Relaxed structures: YRhAl4Ge2

One point defect at a time was put into YRhAl4Ge2: Ge vacancy; Al-on-Ge antisite; Rh-on-Ge antisite. The perfect cell has 32 atoms. Its lattice was held, and the atoms relaxed.

YRhAl4Ge2 (R-3m), relaxed in PBEsol:
{"group": "R-3m", "cell": {"a": 4.085, "c": 31.308}, "sites": [["Al", "6c", 0, 0, 0.1929], ["Al", "6c", 0, 0, 0.42], ["Ge", "6c", 0, 0, 0.2788], ["Rh", "3b", 0, 0, 0.5], ["Y", "3a", 0, 0, 0]]}

YRhAl4Ge2 (R-3m), relaxed in r2SCAN+SOC:
{"group": "R-3m", "cell": {"a": 4.096, "c": 31.592}, "sites": [["Al", "6c", 0, 0, 0.1928], ["Al", "6c", 0, 0, 0.4207], ["Ge", "6c", 0, 0, 0.2778], ["Rh", "3b", 0, 0, 0.5], ["Y", "3a", 0, 0, 0]]}

A neutral Ge vacancy in YRhAl4Ge2 (R-3m), 32-atom cell, relaxed in r2SCAN:
{"group": "R3m", "cell": {"a": 8.191, "c": 31.596}, "sites": [["Al", "3a", 0, 0, 0.0798], ["Al", "3a", 0, 0, 0.3053], ["Al", "3a", 0, 0, 0.6901], ["Al", "3a", 0, 0, 0.9214], ["Al", "9b", 0.0004, 0.5002, 0.0791], ["Al", "9b", 0.0012, 0.5006, 0.308], ["Al", "9b", 0.0015, 0.5008, 0.6929], ["Al", "9b", 0.0025, 0.5013, 0.9204], ["Ge", "3a", 0, 0, 0.7777], ["Ge", "9b", 0.0013, 0.5006, 0.7788], ["Ge", "9b", 0.1673, 0.3345, 0.5557], ["Rh", "3a", 0, 0, 0.0004], ["Rh", "9b", 0.0049, 0.5025, 0.9997], ["Y", "3a", 0, 0, 0.5009], ["Y", "9b", 0.0058, 0.5029, 0.4997]]}

A neutral Ge vacancy in YRhAl4Ge2 (R-3m), 32-atom cell, relaxed in PBEsol:
{"group": "R3m", "cell": {"a": 8.17, "c": 31.308}, "sites": [["Al", "3a", 0, 0, 0.1942], ["Al", "3a", 0, 0, 0.4197], ["Al", "3a", 0, 0, 0.5797], ["Al", "3a", 0, 0, 0.8092], ["Al", "9b", 0.0002, 0.5001, 0.4201], ["Al", "9b", 0.1676, 0.3353, 0.1402], ["Al", "9b", 0.1678, 0.3357, 0.5262], ["Al", "9b", 0.1725, 0.3449, 0.9143], ["Ge", "3a", 0, 0, 0.7209], ["Ge", "9b", 0.1668, 0.3336, 0.6117], ["Ge", "9b", 0.1673, 0.3346, 0.0536], ["Rh", "3a", 0, 0, 0.4999], ["Rh", "9b", 0.169, 0.3379, 0.8337], ["Y", "3a", 0, 0, 0.9992], ["Y", "9b", 0.1688, 0.3377, 0.333]]}

A neutral Ge vacancy in YRhAl4Ge2 (R-3m), 32-atom cell, relaxed in r2SCAN+SOC:
{"group": "R3m", "cell": {"a": 8.192, "c": 31.592}, "sites": [["Al", "3a", 0, 0, 0.1901], ["Al", "3a", 0, 0, 0.4214], ["Al", "3a", 0, 0, 0.5798], ["Al", "3a", 0, 0, 0.8054], ["Al", "9b", 0.0004, 0.5002, 0.5791], ["Al", "9b", 0.0012, 0.5006, 0.808], ["Al", "9b", 0.0015, 0.5007, 0.1929], ["Al", "9b", 0.0025, 0.5012, 0.4204], ["Ge", "3a", 0, 0, 0.2776], ["Ge", "9b", 0.0013, 0.5006, 0.2788], ["Ge", "9b", 0.1673, 0.3345, 0.0557], ["Rh", "3a", 0, 0, 0.5004], ["Rh", "9b", 0.0049, 0.5024, 0.4997], ["Y", "3a", 0, 0, 0.0009], ["Y", "9b", 0.0058, 0.5029, 0.9997]]}

A neutral Al-on-Ge antisite in YRhAl4Ge2 (R-3m), 32-atom cell, relaxed in r2SCAN:
{"group": "R3m", "cell": {"a": 8.191, "c": 31.596}, "sites": [["Al", "3a", 0, 0, 0.0793], ["Al", "3a", 0, 0, 0.2226], ["Al", "3a", 0, 0, 0.3072], ["Al", "3a", 0, 0, 0.6925], ["Al", "3a", 0, 0, 0.9204], ["Al", "9b", 0, 0.5, 0.693], ["Al", "9b", 0.0006, 0.5003, 0.3067], ["Al", "9b", 0.0017, 0.5009, 0.0795], ["Al", "9b", 0.1679, 0.3358, 0.2539], ["Ge", "3a", 0, 0, 0.7773], ["Ge", "9b", 0.0001, 0.5001, 0.2222], ["Ge", "9b", 0.0008, 0.5004, 0.778], ["Rh", "3a", 0, 0, 0.9998], ["Rh", "9b", 0.1671, 0.3341, 0.3337], ["Y", "3a", 0, 0, 0.5001], ["Y", "9b", 0.0039, 0.502, 0.4999]]}

A neutral Al-on-Ge antisite in YRhAl4Ge2 (R-3m), 32-atom cell, relaxed in PBEsol:
{"group": "R3m", "cell": {"a": 8.17, "c": 31.308}, "sites": [["Al", "3a", 0, 0, 0.1929], ["Al", "3a", 0, 0, 0.2789], ["Al", "3a", 0, 0, 0.42], ["Al", "3a", 0, 0, 0.5803], ["Al", "3a", 0, 0, 0.8074], ["Al", "9b", 0.0021, 0.5011, 0.58], ["Al", "9b", 0.1668, 0.3336, 0.1402], ["Al", "9b", 0.167, 0.334, 0.5266], ["Al", "9b", 0.1676, 0.3353, 0.7532], ["Ge", "3a", 0, 0, 0.7219], ["Ge", "9b", 0.1668, 0.3336, 0.6121], ["Ge", "9b", 0.1672, 0.3344, 0.0542], ["Rh", "3a", 0, 0, 0.5002], ["Rh", "9b", 0.0005, 0.5002, 0.4997], ["Y", "3a", 0, 0, 0.9999], ["Y", "9b", 0.1692, 0.3383, 0.3335]]}

A neutral Al-on-Ge antisite in YRhAl4Ge2 (R-3m), 32-atom cell, relaxed in r2SCAN+SOC:
{"group": "R3m", "cell": {"a": 8.192, "c": 31.592}, "sites": [["Al", "3a", 0, 0, 0.1926], ["Al", "3a", 0, 0, 0.4203], ["Al", "3a", 0, 0, 0.5793], ["Al", "3a", 0, 0, 0.7227], ["Al", "3a", 0, 0, 0.8073], ["Al", "9b", 0, 0.5, 0.193], ["Al", "9b", 0.0006, 0.5003, 0.8067], ["Al", "9b", 0.0016, 0.5008, 0.5795], ["Al", "9b", 0.168, 0.3359, 0.7539], ["Ge", "3a", 0, 0, 0.2773], ["Ge", "9b", 0.0001, 0.5, 0.7222], ["Ge", "9b", 0.0007, 0.5004, 0.278], ["Rh", "3a", 0, 0, 0.4997], ["Rh", "9b", 0.1671, 0.3342, 0.8337], ["Y", "3a", 0, 0, 0.0001], ["Y", "9b", 0.0037, 0.5019, 0.9999]]}

A neutral Rh-on-Ge antisite in YRhAl4Ge2 (R-3m), 32-atom cell, relaxed in r2SCAN:
{"group": "R3m", "cell": {"a": 8.191, "c": 31.596}, "sites": [["Al", "3a", 0, 0, 0.0796], ["Al", "3a", 0, 0, 0.3045], ["Al", "3a", 0, 0, 0.6921], ["Al", "3a", 0, 0, 0.9202], ["Al", "9b", 0.0008, 0.5004, 0.6933], ["Al", "9b", 0.0032, 0.5016, 0.3061], ["Al", "9b", 0.008, 0.504, 0.9194], ["Al", "9b", 0.1672, 0.3343, 0.4128], ["Ge", "3a", 0, 0, 0.7791], ["Ge", "9b", 0.001, 0.5005, 0.2223], ["Ge", "9b", 0.1668, 0.3336, 0.1112], ["Rh", "3a", 0, 0, 0.2254], ["Rh", "3a", 0, 0, 0.9996], ["Rh", "9b", 0.0018, 0.5009, 0], ["Y", "3a", 0, 0, 0.5003], ["Y", "9b", 0.1706, 0.3413, 0.8347]]}

A neutral Rh-on-Ge antisite in YRhAl4Ge2 (R-3m), 32-atom cell, relaxed in PBEsol:
{"group": "R3m", "cell": {"a": 8.17, "c": 31.308}, "sites": [["Al", "3a", 0, 0, 0.196], ["Al", "3a", 0, 0, 0.4199], ["Al", "3a", 0, 0, 0.5806], ["Al", "3a", 0, 0, 0.8076], ["Al", "9b", 0.0015, 0.5007, 0.4198], ["Al", "9b", 0.167, 0.334, 0.1401], ["Al", "9b", 0.1683, 0.3366, 0.5274], ["Al", "9b", 0.1712, 0.3424, 0.9146], ["Ge", "3a", 0, 0, 0.7193], ["Ge", "9b", 0.0004, 0.5002, 0.7212], ["Ge", "9b", 0.1675, 0.3349, 0.612], ["Rh", "3a", 0, 0, 0.276], ["Rh", "3a", 0, 0, 0.5004], ["Rh", "9b", 0.1675, 0.335, 0.8332], ["Y", "3a", 0, 0, 0.9997], ["Y", "9b", 0.0084, 0.5042, 0.9985]]}

A neutral Rh-on-Ge antisite in YRhAl4Ge2 (R-3m), 32-atom cell, relaxed in r2SCAN+SOC:
{"group": "R3m", "cell": {"a": 8.192, "c": 31.592}, "sites": [["Al", "3a", 0, 0, 0.1919], ["Al", "3a", 0, 0, 0.4202], ["Al", "3a", 0, 0, 0.5796], ["Al", "3a", 0, 0, 0.8045], ["Al", "9b", 0.0008, 0.5004, 0.1933], ["Al", "9b", 0.0032, 0.5016, 0.8062], ["Al", "9b", 0.0081, 0.504, 0.4193], ["Al", "9b", 0.1671, 0.3343, 0.9128], ["Ge", "3a", 0, 0, 0.279], ["Ge", "9b", 0.001, 0.5005, 0.7223], ["Ge", "9b", 0.1668, 0.3337, 0.6112], ["Rh", "3a", 0, 0, 0.4997], ["Rh", "3a", 0, 0, 0.7253], ["Rh", "9b", 0.002, 0.501, 0.5], ["Y", "3a", 0, 0, 0.0004], ["Y", "9b", 0.1704, 0.3409, 0.3347]]}
